Relaxed point defects in SbAs2P9Ga12 (I222)

Each is one defect in a periodic cell, named by the atoms that it adds and removes. Nearby atoms may have rearranged, and its site needn't be the most stable one. Unless it was free, the lattice is the bulk crystal's, which may come from another functional.

One P vacancy (As10Ga60P44Sb5, charge +3), relaxed in r2SCAN+rVV10:
119
Lattice="-8.2927 5.5156 8.2919 -8.2927 5.5156 -8.2919 -11.0569 -11.0312 0" pbc="T T T"
Ga -15.136 -1.395 -6.955
Ga -12.485 1.409 -6.936
Ga -17.843 -4.066 -6.842
Ga -9.784 4.024 -6.802
P -16.565 -5.525 -5.52
P -19.387 -2.773 -5.518
P -13.809 -2.731 -5.504
As -16.591 0.034 -5.538
As -11.059 0.029 -5.525
P -13.836 2.736 -5.496
P -8.296 2.733 -5.504
P -11.068 5.5 -5.503
Ga -17.72 -1.701 -4.363
Ga -20.741 -4.206 -4.171
Ga -15.166 -4.183 -4.202
Ga -12.422 4.116 -4.172
Ga -6.875 4.106 -4.194
Ga -12.434 -1.385 -4.118
Ga -15.153 1.377 -4.095
Ga -9.649 1.397 -4.096
P -16.535 -2.852 -2.756
P -22.145 -2.845 -2.832
P -11.049 -2.773 -2.784
P -13.799 -0.003 -2.789
P -8.294 -0.003 -2.789
P -16.553 2.848 -2.834
P -11.064 2.782 -2.778
P -5.534 2.774 -2.783
As -13.822 5.519 -2.767
As -8.283 5.473 -2.753
As -13.81 -5.535 -2.731
Ga -12.55 -9.549 -1.476
Ga -15.062 -1.481 -1.502
Ga -9.566 -1.48 -1.477
Ga -4.041 -1.471 -1.478
Ga -23.641 1.482 -1.5
Ga -12.539 1.486 -1.472
Ga -7.017 1.474 -1.477
Ga -15.104 9.55 -1.471
Ga -9.731 -6.908 -1.358
Ga -17.918 -4.199 -1.353
Ga -12.389 -4.116 -1.359
Ga -20.784 4.199 -1.351
Ga -15.255 -6.922 -1.344
Ga -6.862 -4.106 -1.348
Ga -9.728 4.108 -1.334
Ga -15.219 4.172 -1.321
Ga -17.911 6.93 -1.331
Ga -12.423 6.862 -1.319
Ga -20.88 -1.811 -1.232
Ga -17.826 1.816 -1.237
P -13.822 -8.224 0.014
P -8.293 -8.211 0.001
P -16.579 -5.539 0.016
P -11.063 -5.514 -0.016
P -5.536 -5.487 0.014
P -19.317 -2.89 0.043
P -13.823 -2.811 0.005
P -8.289 -2.801 0.011
Sb -16.631 -0.061 -0.037
Sb -11.041 0.012 0.002
Sb -5.527 0.003 0.004
Sb -0.019 -0.009 0.003
Sb -22.075 0.067 -0.032
P -13.83 2.804 -0.004
P -8.294 2.801 0.003
P -19.387 2.888 0.044
P -16.575 5.541 0.004
P -11.064 5.496 0.004
P -19.354 8.231 0.004
P -13.815 8.231 -0.004
Ga -12.381 -6.895 1.317
Ga -15.274 -4.114 1.339
Ga -9.737 -4.131 1.308
Ga -20.811 -4.188 1.395
Ga -12.4 4.117 1.357
Ga -6.87 4.111 1.353
Ga -17.891 4.192 1.39
Ga -15.241 6.917 1.359
Ga -23.575 -1.49 1.457
Ga -18.112 -1.479 1.514
Ga -7.015 -1.47 1.49
Ga -12.567 -1.442 1.457
Ga -20.597 1.485 1.517
Ga -15.13 1.494 1.456
Ga -9.57 1.495 1.494
Ga -4.044 1.477 1.489
As -13.823 -5.544 2.761
P -22.118 -2.783 2.785
P -16.607 -2.779 2.785
P -11.019 -2.742 2.771
P -19.354 0.002 2.821
P -13.849 0.018 2.776
P -8.283 0.02 2.792
P -16.587 2.788 2.783
P -11.055 2.789 2.792
P -5.517 2.786 2.792
As -13.824 5.514 2.751
As -8.29 5.489 2.769
Ga -12.688 -3.809 3.93
Ga -20.724 -1.401 4.122
Ga -15.245 -1.331 4.089
Ga -9.669 -1.306 4.124
Ga -17.982 1.404 4.12
Ga -12.476 1.413 4.099
Ga -6.927 1.406 4.119
Ga -15.257 -6.894 4.2
Ga -17.975 -4.126 4.177
Ga -15.217 4.133 4.182
Ga -9.703 4.124 4.201
Ga -12.432 6.9 4.178
P -16.609 -5.51 5.501
P -19.361 -2.737 5.509
P -13.877 -2.661 5.539
As -11.068 0.049 5.545
P -13.817 2.745 5.508
P -8.285 2.74 5.514
P -11.061 5.525 5.503
As -16.602 0.023 5.558

Ga in place of one Sb atom (As10Ga61P45Sb4, charge -2), relaxed in r2SCAN+rVV10:
120
Lattice="-8.2927 5.5156 8.2919 -8.2927 5.5156 -8.2919 -11.0569 -11.0312 0" pbc="T T T"
P -13.821 -0.002 -8.286
Ga -15.167 -1.411 -6.969
Ga -12.474 1.408 -6.97
Ga -17.992 -4.168 -6.933
Ga -9.65 4.165 -6.932
P -16.603 -5.503 -5.513
P -19.325 -2.751 -5.514
P -13.821 -2.736 -5.503
As -16.584 -0.013 -5.541
As -11.057 0.011 -5.541
P -13.821 2.731 -5.503
P -8.315 2.749 -5.515
P -11.04 5.501 -5.512
Ga -15.23 -4.155 -4.193
Ga -20.752 -4.124 -4.201
Ga -6.889 4.121 -4.2
Ga -12.412 4.151 -4.192
Ga -18.002 -1.403 -4.123
Ga -12.452 -1.387 -4.123
Ga -15.189 1.384 -4.122
Ga -9.639 1.4 -4.123
P -22.11 -2.786 -2.789
P -16.579 -2.789 -2.792
P -11.05 -2.785 -2.787
P -19.354 0.001 -2.788
P -13.821 -0.002 -2.791
P -8.288 -0.004 -2.788
P -16.592 2.782 -2.787
P -11.061 2.786 -2.792
P -5.531 2.782 -2.789
As -8.292 5.514 -2.758
As -13.822 -5.523 -2.745
As -13.817 5.521 -2.745
Ga -20.645 -1.476 -1.476
Ga -15.101 -1.489 -1.485
Ga -9.564 -1.485 -1.48
Ga -4.01 -1.483 -1.483
Ga -23.634 1.48 -1.484
Ga -18.079 1.483 -1.481
Ga -12.542 1.487 -1.487
Ga -6.998 1.473 -1.476
Ga -12.424 -9.68 -1.357
Ga -6.855 -4.136 -1.354
Ga -20.786 4.133 -1.354
Ga -15.219 9.677 -1.357
Ga -15.242 -6.926 -1.328
Ga -9.726 -6.943 -1.348
Ga -17.923 -4.132 -1.349
Ga -12.383 -4.145 -1.345
Ga -15.257 4.141 -1.346
Ga -9.717 4.129 -1.348
Ga -17.916 6.938 -1.347
Ga -12.399 6.924 -1.327
P -13.809 -8.243 -0.013
P -8.312 -8.246 0.019
P -16.586 -5.514 0.002
P -11.053 -5.532 0.004
P -19.354 -2.807 0.001
P -13.818 -2.814 -0.001
P -8.287 -2.817 0
Sb -22.131 0.003 0.003
Sb -16.585 -0.002 -0.002
Sb -11.057 0.001 -0.003
Sb -5.511 -0.003 0.004
P -19.354 2.814 0
P -13.823 2.812 -0.001
P -8.286 2.804 0.002
P -16.588 5.527 0.003
P -11.055 5.511 0.002
P -19.329 8.244 0.018
P -13.833 8.241 -0.013
Ga -12.39 -6.94 1.349
Ga -9.723 -4.141 1.345
Ga -17.919 4.138 1.346
Ga -15.253 6.936 1.348
Ga -20.784 -4.13 1.357
Ga -15.254 -4.13 1.355
Ga -12.387 4.127 1.355
Ga -6.857 4.128 1.359
Ga -23.625 -1.488 1.491
Ga -18.075 -1.482 1.485
Ga -12.544 -1.483 1.48
Ga -7.007 -1.479 1.476
Ga -20.634 1.475 1.476
Ga -15.098 1.48 1.48
Ga -9.566 1.479 1.485
Ga -4.015 1.486 1.492
As -13.817 -5.526 2.744
As -13.824 5.524 2.743
P -22.125 -2.784 2.792
P -16.597 -2.785 2.79
P -11.064 -2.791 2.787
P -19.356 0 2.794
P -13.822 -0.002 2.793
P -8.285 -0.004 2.794
P -16.577 2.788 2.788
P -11.044 2.782 2.791
P -5.517 2.779 2.793
As -8.291 5.516 2.755
Ga -20.708 -1.407 4.129
Ga -15.194 -1.39 4.116
Ga -9.664 -1.384 4.11
Ga -17.979 1.381 4.11
Ga -12.449 1.385 4.114
Ga -6.935 1.404 4.13
Ga -15.232 -6.888 4.197
Ga -17.956 -4.127 4.207
Ga -12.437 -4.134 4.18
Ga -15.204 4.131 4.179
Ga -9.685 4.126 4.206
Ga -12.409 6.884 4.197
P -16.602 -5.529 5.512
P -19.376 -2.751 5.52
P -13.834 -2.737 5.51
As -16.592 -0.007 5.546
As -11.049 0.005 5.546
P -13.807 2.733 5.509
P -8.267 2.749 5.52
P -11.039 5.525 5.513
Ga -8.292 5.514 8.286

Ga in place of one P atom (As10Ga61P44Sb5, charge -2), relaxed in r2SCAN+rVV10:
120
Lattice="-8.2927 5.5156 8.2919 -8.2927 5.5156 -8.2919 -11.0569 -11.0312 0" pbc="T T T"
Sb -19.305 -5.495 -8.279
Ga -12.486 1.403 -6.957
Ga -15.173 -1.379 -6.949
Ga -17.819 -3.987 -6.773
Ga -9.774 4.069 -6.814
P -16.555 -5.541 -5.514
Ga -19.352 -2.731 -5.497
P -13.831 -2.724 -5.5
As -16.587 0.002 -5.52
As -11.061 0.024 -5.536
P -13.833 2.729 -5.504
P -8.308 2.745 -5.501
P -11.075 5.491 -5.472
Ga -20.745 -4.112 -4.191
Ga -15.237 -4.129 -4.169
Ga -12.436 4.118 -4.189
Ga -6.905 4.157 -4.183
Ga -18.011 -1.407 -4.094
Ga -12.466 -1.371 -4.122
Ga -15.196 1.384 -4.125
Ga -9.664 1.406 -4.103
P -22.128 -2.799 -2.754
P -16.551 -2.761 -2.756
P -11.05 -2.757 -2.812
P -19.324 0.038 -2.751
P -13.827 0.006 -2.783
P -8.294 0.008 -2.79
P -16.591 2.781 -2.77
P -11.066 2.789 -2.771
P -5.55 2.786 -2.806
As -13.822 -5.505 -2.743
As -13.813 5.512 -2.735
As -8.316 5.504 -2.726
Ga -12.541 -9.547 -1.453
Ga -20.624 -1.474 -1.492
Ga -15.079 -1.492 -1.454
Ga -9.57 -1.479 -1.484
Ga -4.034 -1.474 -1.485
Ga -23.573 1.493 -1.505
Ga -12.545 1.482 -1.477
Ga -7.007 1.482 -1.48
Ga -15.109 9.553 -1.487
Ga -15.273 -6.91 -1.361
Ga -17.911 -4.127 -1.358
Ga -12.376 -4.101 -1.363
Ga -6.86 -4.121 -1.356
Ga -18.093 1.511 -1.441
Ga -9.722 -6.902 -1.328
Ga -20.788 4.131 -1.348
Ga -15.253 4.128 -1.342
Ga -9.704 4.115 -1.32
Ga -17.909 6.91 -1.349
Ga -12.4 6.923 -1.319
P -13.846 -8.196 -0.026
P -16.582 -5.507 0.004
P -11.073 -5.485 -0.031
P -5.53 -5.506 -0.004
P -19.343 -2.804 0.001
P -13.805 -2.808 0.024
P -8.292 -2.81 -0.008
Sb -22.117 -0.004 0.004
Sb -16.588 0.005 0.001
Sb -11.055 0 0.005
Sb -5.519 0.006 0.006
P -19.36 2.842 0.034
P -13.82 2.811 0.009
P -8.282 2.79 0.026
P -16.583 5.521 0.009
P -11.052 5.514 0.011
P -19.338 8.235 -0.005
P -13.833 8.232 0.021
Ga -12.361 -6.923 1.339
Ga -20.761 -4.133 1.349
Ga -9.719 -4.148 1.341
Ga -15.263 -4.114 1.37
Ga -17.92 4.148 1.365
Ga -12.382 4.126 1.353
Ga -6.837 4.12 1.353
Ga -15.259 6.919 1.36
Ga -23.576 -1.499 1.505
Ga -18.086 -1.465 1.486
Ga -12.529 -1.489 1.496
Ga -7.014 -1.488 1.471
Ga -20.646 1.492 1.489
Ga -15.098 1.479 1.484
Ga -9.56 1.466 1.495
Ga -4.006 1.482 1.483
As -13.825 -5.504 2.728
As -19.331 -5.522 2.751
P -22.089 -2.8 2.796
P -16.612 -2.764 2.792
P -11.047 -2.791 2.789
P -19.361 0.016 2.799
P -13.812 0.006 2.795
P -8.283 -0.015 2.8
P -16.574 2.792 2.789
P -11.042 2.78 2.792
P -5.501 2.777 2.791
As -13.818 5.518 2.752
Ga -20.715 -1.381 4.129
Ga -15.189 -1.381 4.109
Ga -9.656 -1.398 4.121
Ga -17.978 1.394 4.111
Ga -12.446 1.388 4.116
Ga -6.904 1.376 4.108
Ga -15.19 -6.898 4.184
Ga -12.409 -4.153 4.174
Ga -17.949 -4.125 4.192
Ga -15.215 4.137 4.182
Ga -9.678 4.13 4.18
Ga -12.417 6.906 4.184
P -16.574 -5.516 5.497
P -19.354 -2.731 5.515
P -13.804 -2.727 5.478
As -16.586 0.002 5.539
As -11.05 0.001 5.547
P -13.808 2.739 5.501
P -8.275 2.719 5.488
P -11.045 5.518 5.5
P -16.547 -2.719 8.254

Ga in place of one As atom (As9Ga61P45Sb5, charge -2), relaxed in r2SCAN+rVV10:
120
Lattice="-8.2927 5.5156 8.2919 -8.2927 5.5156 -8.2919 -11.0569 -11.0312 0" pbc="T T T"
P -13.822 0 -8.29
Sb -8.293 5.516 -8.284
Ga -15.157 -1.392 -6.945
Ga -12.486 1.393 -6.947
Ga -17.864 -4.036 -6.787
Ga -9.779 4.037 -6.785
P -16.572 -5.532 -5.517
P -19.359 -2.72 -5.519
P -13.819 -2.732 -5.501
As -16.59 -0.005 -5.546
As -11.051 0.007 -5.548
P -13.822 2.733 -5.502
P -8.284 2.722 -5.517
P -11.07 5.532 -5.515
Ga -15.249 -4.128 -4.184
Ga -12.395 4.129 -4.181
Ga -20.695 -4.181 -4.136
Ga -17.976 -1.416 -4.116
Ga -12.455 -1.374 -4.125
Ga -15.186 1.377 -4.124
Ga -9.666 1.416 -4.115
Ga -6.947 4.184 -4.136
P -22.118 -2.78 -2.81
P -16.57 -2.78 -2.767
P -11.056 -2.765 -2.783
P -19.335 -0.013 -2.79
P -13.821 0.001 -2.791
P -8.305 0.011 -2.791
P -16.588 2.766 -2.783
P -11.068 2.783 -2.767
P -5.527 2.781 -2.808
Ga -19.349 -5.514 -2.75
As -13.839 -5.503 -2.745
As -13.802 5.508 -2.742
Ga -12.547 -9.551 -1.471
Ga -20.614 -1.518 -1.493
Ga -15.1 -1.482 -1.502
Ga -9.576 -1.461 -1.473
Ga -4.038 -1.477 -1.47
Ga -23.605 1.478 -1.471
Ga -18.067 1.464 -1.474
Ga -12.543 1.487 -1.504
Ga -7.031 1.518 -1.492
Ga -15.097 9.553 -1.469
Ga -17.965 -4.186 -1.391
Ga -12.398 -4.118 -1.354
Ga -15.244 4.12 -1.354
Ga -9.675 4.189 -1.389
Ga -15.28 -6.906 -1.344
Ga -9.73 -6.902 -1.343
Ga -6.861 -4.122 -1.34
Ga -20.78 4.124 -1.341
Ga -17.912 6.902 -1.342
Ga -12.361 6.908 -1.34
P -13.829 -8.216 0
P -8.301 -8.223 0.003
P -16.573 -5.495 0.018
P -11.062 -5.499 -0.008
P -19.326 -2.804 0.017
P -13.826 -2.802 0.004
P -8.294 -2.799 0.003
Sb -22.095 -0.013 -0.023
Sb -16.585 -0.013 0.013
Sb -11.059 0.017 0.011
Sb -5.547 0.016 -0.023
P -19.348 2.8 0.003
P -13.817 2.803 0.004
P -8.314 2.809 0.019
P -16.578 5.501 -0.008
P -11.07 5.495 0.02
P -19.34 8.224 0.003
P -13.815 8.216 0.001
Ga -12.378 -6.903 1.343
Ga -20.786 -4.122 1.325
Ga -9.725 -4.126 1.347
Ga -17.917 4.127 1.347
Ga -6.854 4.125 1.328
Ga -15.266 6.905 1.346
Ga -15.247 -4.141 1.359
Ga -12.396 4.14 1.361
Ga -23.592 -1.471 1.474
Ga -18.099 -1.475 1.499
Ga -12.543 -1.478 1.479
Ga -7.003 -1.475 1.483
Ga -20.639 1.478 1.483
Ga -15.1 1.48 1.48
Ga -9.541 1.477 1.497
Ga -4.05 1.472 1.476
As -8.293 5.517 2.741
As -13.812 -5.517 2.766
P -22.118 -2.786 2.786
P -16.595 -2.78 2.795
P -11.067 -2.786 2.794
P -19.358 0.018 2.816
P -13.821 0.001 2.803
P -8.285 -0.016 2.816
P -16.577 2.786 2.795
P -11.042 2.782 2.794
P -5.523 2.786 2.789
As -13.827 5.522 2.767
Ga -20.739 -1.377 4.122
Ga -15.194 -1.389 4.119
Ga -9.656 -1.4 4.123
Ga -17.987 1.401 4.124
Ga -12.448 1.391 4.116
Ga -6.903 1.378 4.123
Ga -15.225 -6.902 4.2
Ga -17.967 -4.127 4.18
Ga -12.418 -4.144 4.194
Ga -15.223 4.144 4.191
Ga -9.673 4.128 4.182
Ga -12.417 6.905 4.202
P -16.598 -5.502 5.502
P -19.366 -2.724 5.506
P -13.828 -2.734 5.511
As -16.587 0.007 5.548
As -11.055 -0.004 5.545
P -13.814 2.735 5.51
P -8.275 2.725 5.508
P -11.044 5.503 5.503
